Relaxed structures from a DFT study of the reaction H* + H* → H2(g) (recombinative desorption) at neighbouring atoms of two dimers in one row (Si-H and Ge-H) on otherwise clean Si0.5Ge0.5(001)-2×1, strained to the lattice of Si (−2.0%)

They can include metastable forms and reference structures, such as a clean host or a free molecule. Learned potentials proposed many of the starting structures, and made any amorphous part.

A slab (Ge57H34Si55), relaxed in r2SCAN+rVV10 with the first 64 atoms held:
146
Lattice="15.3748 0 0 0 15.3748 0 0 0 22.5" pbc="T T F"
H 1.922 0.803 6.033
H 5.766 0.766 6
H 9.609 0.803 6.033
H 13.453 0.766 6
H 1.922 3.04 6.033
H 9.609 3.04 6.033
H 5.766 3.078 6
H 13.453 3.078 6
H 1.922 4.647 6.033
H 5.766 4.647 6.033
H 9.609 4.61 6
H 13.453 4.61 6
H 1.922 6.884 6.033
H 5.766 6.884 6.033
H 9.609 6.921 6
H 13.453 6.921 6
H 1.922 8.453 6
H 5.766 8.453 6
H 9.609 8.453 6
H 13.453 8.491 6.033
H 13.453 10.728 6.033
H 1.922 10.765 6
H 5.766 10.765 6
H 9.609 10.765 6
H 1.922 12.335 6.033
H 5.766 12.335 6.033
H 9.609 12.297 6
H 13.453 12.335 6.033
H 1.922 14.571 6.033
H 5.766 14.571 6.033
H 9.609 14.609 6
H 13.453 14.571 6.033
Si 1.922 1.922 7.018
Ge 5.766 1.922 7.018
Si 9.609 1.922 7.018
Ge 13.453 1.922 7.018
Si 1.922 5.766 7.018
Si 5.766 5.766 7.018
Ge 9.609 5.766 7.018
Ge 13.453 5.766 7.018
Ge 1.922 9.609 7.018
Ge 5.766 9.609 7.018
Ge 9.609 9.609 7.018
Si 13.453 9.609 7.018
Si 1.922 13.453 7.018
Si 5.766 13.453 7.018
Ge 9.609 13.453 7.018
Si 13.453 13.453 7.018
Si 0 1.922 8.424
Ge 3.844 1.922 8.424
Si 7.687 1.922 8.424
Ge 11.531 1.922 8.424
Ge 0 5.766 8.424
Si 3.844 5.766 8.424
Ge 7.687 5.766 8.424
Ge 11.531 5.766 8.424
Ge 0 9.609 8.424
Si 3.844 9.609 8.424
Si 7.687 9.609 8.424
Si 11.531 9.609 8.424
Ge 0 13.453 8.424
Ge 3.844 13.453 8.424
Si 7.687 13.453 8.424
Si 11.531 13.453 8.424
Si 7.67 -0.001 9.794
Si 15.317 0.028 9.814
Ge 7.677 3.823 9.839
Si 11.607 3.848 9.83
Ge 15.339 3.812 9.837
Si 3.891 3.865 9.781
Ge 3.829 7.688 9.816
Ge 11.538 7.717 9.842
Si 15.346 7.684 9.822
Ge 3.883 11.504 9.835
Si 7.697 11.527 9.776
Si 11.556 11.53 9.781
Si 15.371 11.535 9.812
Ge 7.661 7.714 9.85
Ge 11.544 15.346 9.861
Ge 3.834 15.372 9.873
Si 1.847 0.023 11.146
Ge 1.981 3.81 11.143
Si 1.87 7.716 11.139
Si 1.91 11.513 11.117
Si 9.621 11.543 11.092
Ge 9.675 3.818 11.179
Si 9.602 7.764 11.182
Si 9.561 15.35 11.16
Ge 5.739 3.826 11.305
Si 13.454 3.807 11.297
Ge 5.73 7.707 11.342
Ge 13.472 7.71 11.314
Ge 5.834 11.53 11.3
Ge 13.474 11.554 11.263
Ge 5.788 15.348 11.319
Si 13.464 15.371 11.298
Si 1.92 1.891 12.521
Si 9.598 1.875 12.524
Ge 1.918 5.787 12.529
Ge 9.629 5.834 12.548
Si 1.9 9.628 12.463
Si 9.578 9.667 12.494
Ge 1.903 13.445 12.499
Si 9.568 13.424 12.47
Si 13.438 1.908 12.688
Si 13.492 9.643 12.719
Si 13.473 13.479 12.712
Ge 5.709 1.907 12.805
Ge 13.517 5.723 12.754
Ge 5.718 5.751 12.788
Ge 5.749 9.627 12.826
Ge 5.81 13.432 12.836
Ge 0.038 1.86 14.04
Si 0.095 9.548 13.99
Si 3.666 9.703 14.03
Si 7.815 9.675 14.042
Ge 11.477 9.791 13.997
Ge 11.452 13.256 13.987
Ge 7.771 1.741 14.112
Si 3.681 1.983 14.079
Ge 11.464 1.991 14.058
Ge 7.738 5.796 14.134
Si 0.102 5.906 14.117
Si 3.748 13.266 14.079
Si 7.871 13.476 14.072
Si 0.033 13.569 14.066
Ge 11.528 5.548 14.154
Ge 3.747 5.629 14.223
Si 0.955 3.882 14.845
Si 2.788 7.697 14.809
Si 0.937 11.566 14.776
Ge 10.778 7.686 14.89
Ge 2.851 15.294 14.883
Ge 10.523 15.297 14.859
Ge 8.749 3.772 14.98
Si 8.383 7.773 15.27
Ge 8.474 11.554 15.349
Si 0.561 7.767 15.514
Si 8.245 15.262 15.586
Si 11.051 3.75 15.677
Ge 3.207 11.481 15.662
Ge 11.013 11.525 15.743
Ge 0.469 15.365 15.689
Ge 3.21 3.73 15.752
H 8.028 7.803 16.716
H 7.712 11.537 16.688

A slab (Ge57H34Si55), relaxed in r2SCAN+rVV10 with the first 64 atoms held:
146
Lattice="15.3748 0 0 0 15.3748 0 0 0 22.5" pbc="T T F"
H 1.922 0.803 6.033
H 5.766 0.766 6
H 9.609 0.803 6.033
H 13.453 0.766 6
H 1.922 3.04 6.033
H 9.609 3.04 6.033
H 5.766 3.078 6
H 13.453 3.078 6
H 1.922 4.647 6.033
H 5.766 4.647 6.033
H 9.609 4.61 6
H 13.453 4.61 6
H 1.922 6.884 6.033
H 5.766 6.884 6.033
H 9.609 6.921 6
H 13.453 6.921 6
H 1.922 8.453 6
H 5.766 8.453 6
H 9.609 8.453 6
H 13.453 8.491 6.033
H 13.453 10.728 6.033
H 1.922 10.765 6
H 5.766 10.765 6
H 9.609 10.765 6
H 1.922 12.335 6.033
H 5.766 12.335 6.033
H 9.609 12.297 6
H 13.453 12.335 6.033
H 1.922 14.571 6.033
H 5.766 14.571 6.033
H 9.609 14.609 6
H 13.453 14.571 6.033
Si 1.922 1.922 7.018
Ge 5.766 1.922 7.018
Si 9.609 1.922 7.018
Ge 13.453 1.922 7.018
Si 1.922 5.766 7.018
Si 5.766 5.766 7.018
Ge 9.609 5.766 7.018
Ge 13.453 5.766 7.018
Ge 1.922 9.609 7.018
Ge 5.766 9.609 7.018
Ge 9.609 9.609 7.018
Si 13.453 9.609 7.018
Si 1.922 13.453 7.018
Si 5.766 13.453 7.018
Ge 9.609 13.453 7.018
Si 13.453 13.453 7.018
Si 0 1.922 8.424
Ge 3.844 1.922 8.424
Si 7.687 1.922 8.424
Ge 11.531 1.922 8.424
Ge 0 5.766 8.424
Si 3.844 5.766 8.424
Ge 7.687 5.766 8.424
Ge 11.531 5.766 8.424
Ge 0 9.609 8.424
Si 3.844 9.609 8.424
Si 7.687 9.609 8.424
Si 11.531 9.609 8.424
Ge 0 13.453 8.424
Ge 3.844 13.453 8.424
Si 7.687 13.453 8.424
Si 11.531 13.453 8.424
Si 7.689 0.002 9.775
Si 15.349 0.03 9.797
Ge 7.625 3.817 9.844
Si 11.554 3.838 9.835
Ge 15.283 3.813 9.841
Si 3.849 3.871 9.791
Si 0.023 7.684 9.816
Ge 3.887 7.687 9.813
Ge 3.842 11.502 9.836
Si 7.672 11.527 9.787
Si 11.53 11.528 9.774
Si 15.337 11.53 9.82
Ge 3.862 0.004 9.859
Ge 7.719 7.72 9.862
Ge 11.587 7.719 9.853
Ge 11.579 15.344 9.861
Si 1.883 0.035 11.12
Ge 1.918 3.819 11.142
Si 1.934 7.717 11.125
Si 1.869 11.512 11.131
Si 9.604 11.509 11.1
Si 9.582 15.367 11.136
Ge 9.61 3.806 11.181
Si 9.668 7.722 11.216
Ge 5.822 0.017 11.292
Si 13.519 0.005 11.287
Si 13.39 3.816 11.307
Ge 5.685 3.867 11.33
Ge 5.79 7.689 11.345
Ge 13.545 7.683 11.315
Ge 5.787 11.516 11.305
Ge 13.42 11.529 11.27
Si 9.582 13.428 12.421
Si 1.921 1.889 12.506
Si 9.587 1.852 12.54
Ge 1.92 5.799 12.524
Si 1.907 9.615 12.468
Si 9.598 9.659 12.533
Ge 1.893 13.471 12.476
Ge 9.609 5.776 12.568
Si 13.431 1.905 12.685
Si 13.502 9.61 12.727
Si 13.502 13.477 12.681
Ge 5.704 1.927 12.803
Ge 13.483 5.717 12.789
Ge 5.753 9.611 12.836
Ge 5.729 13.466 12.773
Ge 5.804 5.777 12.855
Ge 11.468 13.629 13.934
Ge 0.041 2.037 14.022
Si 3.671 9.507 14.046
Si 0.106 9.691 13.998
Si 0.046 13.276 14.039
Si 7.796 13.47 13.968
Si 3.67 1.79 14.067
Ge 11.461 1.82 14.055
Si 0.105 5.627 14.122
Ge 11.52 9.366 14.058
Si 7.816 9.567 14.062
Si 3.708 13.627 14.083
Ge 7.745 2.066 14.156
Ge 7.834 5.754 14.21
Ge 3.761 5.95 14.181
Ge 11.484 5.875 14.186
Si 8.719 0.046 14.822
Si 0.956 7.676 14.802
Ge 10.808 11.507 14.817
Ge 2.807 11.569 14.836
Si 10.55 3.842 14.854
Ge 2.814 3.852 14.911
Ge 0.907 15.316 14.897
Ge 8.373 11.553 15.253
Si 8.468 7.74 15.368
Si 0.507 11.481 15.517
Si 0.516 3.827 15.605
Si 3.151 7.798 15.609
Ge 3.283 0.017 15.719
Ge 10.996 15.35 15.697
Ge 8.308 3.864 15.789
Ge 10.949 7.697 15.8
H 7.764 7.815 16.686
H 8.02 11.618 16.741

A slab (Ge57H32Si55), relaxed in r2SCAN+rVV10 with the first 64 atoms held:
144
Lattice="15.3748 0 0 0 15.3748 0 0 0 25" pbc="T T F"
H 1.922 0.803 6.033
H 5.766 0.766 6
H 9.609 0.803 6.033
H 13.453 0.766 6
H 1.922 3.04 6.033
H 9.609 3.04 6.033
H 5.766 3.078 6
H 13.453 3.078 6
H 1.922 4.647 6.033
H 5.766 4.647 6.033
H 9.609 4.61 6
H 13.453 4.61 6
H 1.922 6.884 6.033
H 5.766 6.884 6.033
H 9.609 6.921 6
H 13.453 6.921 6
H 1.922 8.453 6
H 5.766 8.453 6
H 9.609 8.453 6
H 13.453 8.491 6.033
H 13.453 10.728 6.033
H 1.922 10.765 6
H 5.766 10.765 6
H 9.609 10.765 6
H 1.922 12.335 6.033
H 5.766 12.335 6.033
H 9.609 12.297 6
H 13.453 12.335 6.033
H 1.922 14.571 6.033
H 5.766 14.571 6.033
H 9.609 14.609 6
H 13.453 14.571 6.033
Si 1.922 1.922 7.018
Ge 5.766 1.922 7.018
Si 9.609 1.922 7.018
Ge 13.453 1.922 7.018
Si 1.922 5.766 7.018
Si 5.766 5.766 7.018
Ge 9.609 5.766 7.018
Ge 13.453 5.766 7.018
Ge 1.922 9.609 7.018
Ge 5.766 9.609 7.018
Ge 9.609 9.609 7.018
Si 13.453 9.609 7.018
Si 1.922 13.453 7.018
Si 5.766 13.453 7.018
Ge 9.609 13.453 7.018
Si 13.453 13.453 7.018
Si 0 1.922 8.424
Ge 3.844 1.922 8.424
Si 7.687 1.922 8.424
Ge 11.531 1.922 8.424
Ge 0 5.766 8.424
Si 3.844 5.766 8.424
Ge 7.687 5.766 8.424
Ge 11.531 5.766 8.424
Ge 0 9.609 8.424
Si 3.844 9.609 8.424
Si 7.687 9.609 8.424
Si 11.531 9.609 8.424
Ge 0 13.453 8.424
Ge 3.844 13.453 8.424
Si 7.687 13.453 8.424
Si 11.531 13.453 8.424
Si 7.671 -0.001 9.792
Si 15.323 0.029 9.811
Ge 7.671 3.815 9.831
Si 11.597 3.848 9.834
Ge 15.322 3.816 9.845
Si 3.889 3.867 9.786
Ge 3.823 7.687 9.818
Ge 7.669 7.715 9.845
Ge 11.546 7.718 9.845
Si 15.343 7.685 9.825
Ge 3.878 11.503 9.835
Si 7.7 11.528 9.768
Si 11.561 11.531 9.779
Si 15.362 11.532 9.817
Ge 11.549 15.343 9.862
Ge 3.835 15.373 9.873
Si 1.851 0.026 11.147
Ge 1.974 3.811 11.14
Si 1.866 7.712 11.146
Si 1.906 11.509 11.117
Si 9.621 11.53 11.081
Ge 9.653 3.813 11.171
Si 9.602 7.734 11.18
Si 9.561 15.351 11.159
Si 13.473 0.009 11.297
Ge 5.746 3.833 11.309
Si 13.438 3.839 11.318
Ge 5.738 7.696 11.328
Ge 13.479 7.708 11.329
Ge 5.84 11.529 11.29
Ge 13.466 11.536 11.282
Ge 5.792 15.365 11.318
Si 1.925 1.894 12.521
Si 9.604 1.869 12.523
Ge 1.919 5.78 12.537
Ge 9.693 5.802 12.547
Si 1.906 9.628 12.468
Si 9.67 9.658 12.475
Ge 1.908 13.444 12.493
Si 9.6 13.413 12.46
Si 13.447 1.923 12.683
Si 13.503 13.485 12.699
Ge 5.72 1.917 12.815
Ge 13.466 5.746 12.808
Ge 5.747 5.763 12.798
Ge 5.744 9.618 12.805
Si 13.47 9.631 12.758
Ge 5.793 13.433 12.816
Ge 0.046 1.873 14.038
Si 0.098 9.548 13.998
Si 7.828 9.615 14.012
Si 3.674 9.705 14.037
Ge 11.485 13.318 13.984
Ge 7.792 1.774 14.117
Si 3.687 1.995 14.081
Ge 11.483 2.06 14.061
Si 0.091 5.915 14.121
Ge 11.457 9.635 14.073
Si 3.745 13.273 14.08
Si 0.049 13.574 14.07
Si 7.848 13.558 14.059
Ge 3.762 5.629 14.219
Ge 7.759 5.804 14.19
Ge 11.459 5.78 14.215
Si 2.805 7.694 14.813
Si 0.945 11.566 14.779
Si 0.955 3.899 14.85
Si 8.896 7.744 14.884
Ge 8.812 11.57 14.923
Ge 2.853 15.308 14.881
Ge 10.562 15.36 14.859
Ge 8.831 3.79 14.981
Si 0.582 7.769 15.514
Si 8.279 15.301 15.602
Ge 0.474 0.002 15.688
Si 11.115 3.851 15.65
Ge 11.131 7.759 15.72
Ge 3.219 11.487 15.666
Ge 11.173 11.519 15.705
Ge 3.215 3.738 15.756

A slab (Ge57H36Si55), relaxed in r2SCAN+rVV10 with the first 64 atoms held:
148
Lattice="15.3748 0 0 0 15.3748 0 0 0 25" pbc="T T F"
H 1.922 0.803 6.033
H 5.766 0.766 6
H 9.609 0.803 6.033
H 13.453 0.766 6
H 1.922 3.04 6.033
H 9.609 3.04 6.033
H 5.766 3.078 6
H 13.453 3.078 6
H 1.922 4.647 6.033
H 5.766 4.647 6.033
H 9.609 4.61 6
H 13.453 4.61 6
H 1.922 6.884 6.033
H 5.766 6.884 6.033
H 9.609 6.921 6
H 13.453 6.921 6
H 1.922 8.453 6
H 5.766 8.453 6
H 9.609 8.453 6
H 13.453 8.491 6.033
H 13.453 10.728 6.033
H 1.922 10.765 6
H 5.766 10.765 6
H 9.609 10.765 6
H 1.922 12.335 6.033
H 5.766 12.335 6.033
H 9.609 12.297 6
H 13.453 12.335 6.033
H 1.922 14.571 6.033
H 5.766 14.571 6.033
H 9.609 14.609 6
H 13.453 14.571 6.033
Si 1.922 1.922 7.018
Ge 5.766 1.922 7.018
Si 9.609 1.922 7.018
Ge 13.453 1.922 7.018
Si 1.922 5.766 7.018
Si 5.766 5.766 7.018
Ge 9.609 5.766 7.018
Ge 13.453 5.766 7.018
Ge 1.922 9.609 7.018
Ge 5.766 9.609 7.018
Ge 9.609 9.609 7.018
Si 13.453 9.609 7.018
Si 1.922 13.453 7.018
Si 5.766 13.453 7.018
Ge 9.609 13.453 7.018
Si 13.453 13.453 7.018
Si 0 1.922 8.424
Ge 3.844 1.922 8.424
Si 7.687 1.922 8.424
Ge 11.531 1.922 8.424
Ge 0 5.766 8.424
Si 3.844 5.766 8.424
Ge 7.687 5.766 8.424
Ge 11.531 5.766 8.424
Ge 0 9.609 8.424
Si 3.844 9.609 8.424
Si 7.687 9.609 8.424
Si 11.531 9.609 8.424
Ge 0 13.453 8.424
Ge 3.844 13.453 8.424
Si 7.687 13.453 8.424
Si 11.531 13.453 8.424
Si 7.669 0.001 9.79
Si 15.324 0.03 9.81
Ge 7.676 3.815 9.834
Si 11.6 3.846 9.832
Ge 15.329 3.815 9.845
Si 3.892 3.867 9.786
Ge 3.83 7.687 9.818
Ge 7.665 7.715 9.848
Ge 11.54 7.718 9.842
Si 15.347 7.685 9.822
Ge 3.881 11.503 9.836
Si 7.696 11.526 9.772
Si 11.551 11.53 9.78
Si 15.367 11.533 9.816
Ge 11.548 15.346 9.858
Ge 3.836 15.373 9.872
Si 1.851 0.028 11.146
Ge 1.978 3.816 11.143
Si 1.87 7.715 11.141
Si 1.908 11.512 11.119
Si 9.616 11.518 11.091
Ge 9.664 3.809 11.174
Si 9.602 7.731 11.179
Si 9.562 15.352 11.152
Si 13.471 0.015 11.29
Ge 5.746 3.836 11.309
Si 13.441 3.832 11.313
Ge 5.736 7.701 11.339
Ge 13.477 7.705 11.316
Ge 5.837 11.525 11.3
Ge 13.463 11.545 11.269
Ge 5.79 15.36 11.318
Si 9.555 13.417 12.439
Si 1.923 1.896 12.52
Si 9.597 1.866 12.527
Ge 1.92 5.788 12.538
Ge 9.661 5.796 12.53
Si 1.907 9.628 12.466
Si 9.603 9.643 12.482
Ge 1.907 13.448 12.495
Si 13.441 1.921 12.689
Si 13.499 9.636 12.73
Si 13.511 13.49 12.688
Ge 5.717 1.916 12.809
Ge 13.482 5.743 12.792
Ge 5.749 5.758 12.803
Ge 5.761 9.619 12.826
Ge 5.801 13.438 12.823
Ge 11.461 13.433 13.914
Ge 0.044 1.871 14.038
Si 0.104 9.545 13.999
Si 7.841 9.619 14.031
Ge 11.465 9.614 13.985
Si 3.676 9.699 14.03
Ge 7.782 1.776 14.122
Si 3.686 1.992 14.079
Ge 11.475 2.064 14.07
Ge 7.789 5.826 14.128
Si 0.094 5.916 14.122
Si 3.748 13.272 14.078
Si 7.863 13.522 14.057
Si 0.047 13.577 14.073
Ge 3.763 5.632 14.222
Ge 11.456 5.687 14.157
Si 0.957 3.896 14.846
Si 2.801 7.695 14.817
Si 0.946 11.567 14.775
Ge 10.497 0.03 14.895
Ge 2.854 15.303 14.881
Ge 8.783 3.802 14.99
Si 8.437 7.77 15.331
Ge 10.858 11.546 15.302
Ge 8.383 11.56 15.297
Ge 10.867 7.709 15.353
Si 0.575 7.768 15.522
Si 8.216 15.285 15.604
Ge 0.475 0.004 15.691
Si 11.081 3.838 15.662
Ge 3.216 11.482 15.658
Ge 3.213 3.737 15.752
H 7.848 7.804 16.7
H 7.833 11.541 16.729
H 11.497 11.603 16.696
H 11.426 7.817 16.779

A slab (Ge57H34Si55), relaxed in r2SCAN+rVV10 with the first 64 atoms held:
146
Lattice="15.3748 0 0 0 15.3748 0 0 0 25" pbc="T T F"
H 1.922 0.803 6.033
H 5.766 0.766 6
H 9.609 0.803 6.033
H 13.453 0.766 6
H 1.922 3.04 6.033
H 9.609 3.04 6.033
H 5.766 3.078 6
H 13.453 3.078 6
H 1.922 4.647 6.033
H 5.766 4.647 6.033
H 9.609 4.61 6
H 13.453 4.61 6
H 1.922 6.884 6.033
H 5.766 6.884 6.033
H 9.609 6.921 6
H 13.453 6.921 6
H 1.922 8.453 6
H 5.766 8.453 6
H 9.609 8.453 6
H 13.453 8.491 6.033
H 13.453 10.728 6.033
H 1.922 10.765 6
H 5.766 10.765 6
H 9.609 10.765 6
H 1.922 12.335 6.033
H 5.766 12.335 6.033
H 9.609 12.297 6
H 13.453 12.335 6.033
H 1.922 14.571 6.033
H 5.766 14.571 6.033
H 9.609 14.609 6
H 13.453 14.571 6.033
Si 1.922 1.922 7.018
Ge 5.766 1.922 7.018
Si 9.609 1.922 7.018
Ge 13.453 1.922 7.018
Si 1.922 5.766 7.018
Si 5.766 5.766 7.018
Ge 9.609 5.766 7.018
Ge 13.453 5.766 7.018
Ge 1.922 9.609 7.018
Ge 5.766 9.609 7.018
Ge 9.609 9.609 7.018
Si 13.453 9.609 7.018
Si 1.922 13.453 7.018
Si 5.766 13.453 7.018
Ge 9.609 13.453 7.018
Si 13.453 13.453 7.018
Si 0 1.922 8.424
Ge 3.844 1.922 8.424
Si 7.687 1.922 8.424
Ge 11.531 1.922 8.424
Ge 0 5.766 8.424
Si 3.844 5.766 8.424
Ge 7.687 5.766 8.424
Ge 11.531 5.766 8.424
Ge 0 9.609 8.424
Si 3.844 9.609 8.424
Si 7.687 9.609 8.424
Si 11.531 9.609 8.424
Ge 0 13.453 8.424
Ge 3.844 13.453 8.424
Si 7.687 13.453 8.424
Si 11.531 13.453 8.424
Si 7.669 -0.001 9.794
Si 15.317 0.027 9.814
Ge 7.679 3.823 9.84
Si 11.606 3.849 9.83
Ge 15.34 3.812 9.837
Si 3.891 3.865 9.781
Ge 3.829 7.688 9.816
Ge 11.538 7.717 9.842
Si 15.346 7.684 9.822
Ge 3.883 11.504 9.836
Si 7.697 11.527 9.775
Si 11.556 11.53 9.781
Si 15.371 11.535 9.812
Ge 7.661 7.714 9.85
Ge 11.544 15.346 9.861
Ge 3.834 15.372 9.873
Si 1.847 0.023 11.146
Ge 1.981 3.809 11.143
Si 1.87 7.716 11.138
Si 1.91 11.513 11.117
Si 9.621 11.546 11.092
Ge 9.676 3.822 11.182
Si 9.602 7.768 11.182
Si 9.561 15.351 11.16
Ge 5.74 3.826 11.305
Si 13.454 3.806 11.297
Ge 5.73 7.707 11.342
Ge 13.472 7.709 11.314
Ge 5.834 11.53 11.3
Ge 13.473 11.553 11.262
Ge 5.788 15.347 11.318
Si 13.464 15.37 11.298
Si 1.921 1.891 12.521
Si 9.599 1.877 12.523
Ge 1.918 5.787 12.528
Si 1.899 9.627 12.464
Si 9.578 9.671 12.491
Ge 1.903 13.445 12.5
Si 9.569 13.426 12.471
Ge 9.629 5.839 12.551
Si 13.439 1.907 12.687
Si 13.491 9.641 12.718
Si 13.474 13.478 12.712
Ge 5.71 1.906 12.804
Ge 13.517 5.721 12.755
Ge 5.718 5.75 12.788
Ge 5.75 9.627 12.827
Ge 5.81 13.431 12.837
Ge 0.039 1.859 14.039
Si 0.093 9.548 13.991
Si 3.666 9.703 14.03
Si 7.817 9.676 14.04
Ge 11.475 9.781 13.993
Ge 11.454 13.249 13.99
Ge 7.772 1.741 14.111
Si 3.682 1.982 14.079
Ge 11.465 1.984 14.056
Ge 7.737 5.8 14.136
Si 0.103 5.906 14.117
Si 3.747 13.265 14.079
Si 7.871 13.475 14.073
Si 0.033 13.568 14.067
Ge 11.531 5.544 14.16
Ge 3.747 5.63 14.222
Si 0.956 3.882 14.844
Si 2.788 7.697 14.809
Si 0.935 11.566 14.779
Ge 10.78 7.68 14.899
Ge 2.851 15.294 14.884
Ge 10.526 15.29 14.859
Ge 8.748 3.773 14.976
Si 8.383 7.776 15.272
Ge 8.478 11.553 15.348
Si 0.56 7.767 15.513
Si 8.247 15.263 15.585
Si 11.048 3.743 15.673
Ge 3.206 11.48 15.662
Ge 11.017 11.517 15.743
Ge 0.47 15.365 15.689
Ge 3.211 3.73 15.751
H 8.019 7.807 16.716
H 7.715 11.536 16.687
